Relaxed crystal structures

TlPb2Bi (P4/mmm), relaxed in r2SCAN+rVV10:
{"group": "P4/mmm", "cell": {"a": 5.094, "c": 4.726}, "sites": [["Tl", "1a", 0, 0, 0], ["Bi", "1c", 0.5, 0.5, 0], ["Pb", "2e", 0, 0.5, 0.5]]}

TlPbBi (P63mc), relaxed in r2SCAN+rVV10:
{"group": "P6_3mc", "cell": {"a": 3.501, "c": 17.18}, "sites": [["Tl", "2b", "1/3", "2/3", 0], ["Pb", "2b", "1/3", "2/3", 0.6699], ["Bi", "2b", "1/3", "2/3", 0.3336]]}

TlPbBi (P3m1), relaxed in r2SCAN+rVV10:
{"group": "P3m1", "cell": {"a": 3.513, "c": 8.621}, "sites": [["Tl", "1a", 0, 0, 0], ["Pb", "1b", "1/3", "2/3", 0.347], ["Bi", "1c", "2/3", "1/3", 0.6692]]}

TlPb2Bi (I4/mmm), relaxed in r2SCAN+rVV10:
{"group": "I4/mmm", "cell": {"a": 5.049, "c": 9.61}, "sites": [["Tl", "2a", 0, 0, 0], ["Bi", "2b", 0, 0, 0.5], ["Pb", "4d", 0, 0.5, 0.25]]}

InPb2Bi (P4/mmm), relaxed in r2SCAN+rVV10:
{"group": "P4/mmm", "cell": {"a": 4.976, "c": 4.842}, "sites": [["In", "1a", 0, 0, 0], ["Bi", "1c", 0.5, 0.5, 0], ["Pb", "2e", 0, 0.5, 0.5]]}

CaPbBi2 (P4/mmm), relaxed in r2SCAN+rVV10:
{"group": "P4/mmm", "cell": {"a": 5.124, "c": 4.581}, "sites": [["Ca", "1a", 0, 0, 0], ["Pb", "1c", 0.5, 0.5, 0], ["Bi", "2e", 0, 0.5, 0.5]]}

AcPb2Bi (P4/mmm), relaxed in r2SCAN:
{"group": "P4/mmm", "cell": {"a": 4.987, "c": 5.25}, "sites": [["Ac", "1a", 0, 0, 0], ["Bi", "1c", 0.5, 0.5, 0], ["Pb", "2e", 0, 0.5, 0.5]]}

HgPb5Bi2 (I4/mmm), relaxed in r2SCAN+rVV10:
{"group": "I4/mmm", "cell": {"a": 7.021, "c": 9.764}, "sites": [["Hg", "2a", 0, 0, 0], ["Pb", "2b", 0, 0, 0.5], ["Bi", "4c", 0, 0.5, 0], ["Pb", "8f", 0.25, 0.25, 0.25]]}

HgPb5Bi2 (I4/mmm), relaxed in r2SCAN:
{"group": "I4/mmm", "cell": {"a": 7.079, "c": 9.809}, "sites": [["Hg", "2a", 0, 0, 0], ["Pb", "2b", 0, 0, 0.5], ["Bi", "4c", 0, 0.5, 0], ["Pb", "8f", 0.25, 0.25, 0.25]]}

HgPb5Bi2 (Pmmm), relaxed in r2SCAN+rVV10:
{"group": "Pmmm", "cell": {"a": 4.767, "b": 5.206, "c": 9.718}, "sites": [["Hg", "1a", 0, 0, 0], ["Pb", "1f", 0.5, 0.5, 0], ["Bi", "2r", 0, 0.5, 0.2524], ["Pb", "2s", 0.5, 0, 0.2374], ["Pb", "1c", 0, 0, 0.5], ["Pb", "1h", 0.5, 0.5, 0.5]]}

HgPb5Bi2 (Pmm2), relaxed in r2SCAN+rVV10:
{"group": "Pmm2", "cell": {"a": 4.677, "b": 11.109, "c": 4.698}, "sites": [["Hg", "1a", 0, 0, 0], ["Pb", "1c", 0.5, 0, 0.5105], ["Pb", "2h", 0.5, 0.2354, -0.0273], ["Pb", "2g", 0, 0.2339, 0.4759], ["Bi", "1b", 0, 0.5, 0.1881], ["Bi", "1d", 0.5, 0.5, 0.6747]]}
